Relaxed structures from a DFT study of gaseous Si2H4; name: disilene

They can include metastable forms and fragments. An ion may have rearranged or come apart. Learned potentials proposed many of the starting structures.

The neutral form of the molecule with SMILES [SiH2]=[SiH2] (4 H and 2 Si atoms, singlet), relaxed in ωB97X-D3(BJ):
6
pbc="F F F"
Si -1.044 0.078 -0.134
Si 1.043 -0.081 0.135
H -1.986 0.122 1
H -1.661 0.154 -1.471
H 1.982 -0.123 -1.002
H 1.666 -0.151 1.471

The cation of the molecule with SMILES [SiH2]=[SiH2] (4 H and 2 Si atoms, charge +1, doublet), relaxed in ωB97X-D3(BJ):
6
pbc="F F F"
Si -1.094 0.104 -0.143
Si 1.094 -0.105 0.143
H -1.985 0.175 1.023
H -1.654 0.173 -1.499
H 1.984 -0.174 -1.024
H 1.655 -0.172 1.499

The anion of the molecule with SMILES [SiH2]=[SiH2] (4 H and 2 Si atoms, charge -1, doublet), relaxed in ωB97X-D3(BJ):
6
pbc="F F F"
Si -1.144 0.018 -0.131
Si 1.148 -0.016 0.133
H -1.688 0.913 0.968
H -1.42 0.891 -1.342
H 1.684 -0.912 -0.969
H 1.42 -0.893 1.342
